Relaxed crystal structures

Ba2PdAl (R3m), relaxed in r2SCAN+rVV10:
{"group": "R3m", "cell": {"a": 4.472, "c": 26.468}, "sites": [["Ba", "3a", 0, 0, 0], ["Ba", "3a", 0, 0, 0.1713], ["Pd", "3a", 0, 0, 0.4189], ["Al", "3a", 0, 0, 0.7524]]}

Sr2PdBe (R3m), relaxed in r2SCAN+rVV10:
{"group": "R3m", "cell": {"a": 4.133, "c": 24.299}, "sites": [["Sr", "3a", 0, 0, 0], ["Sr", "3a", 0, 0, 0.1743], ["Pd", "3a", 0, 0, 0.4203], ["Be", "3a", 0, 0, 0.7539]]}
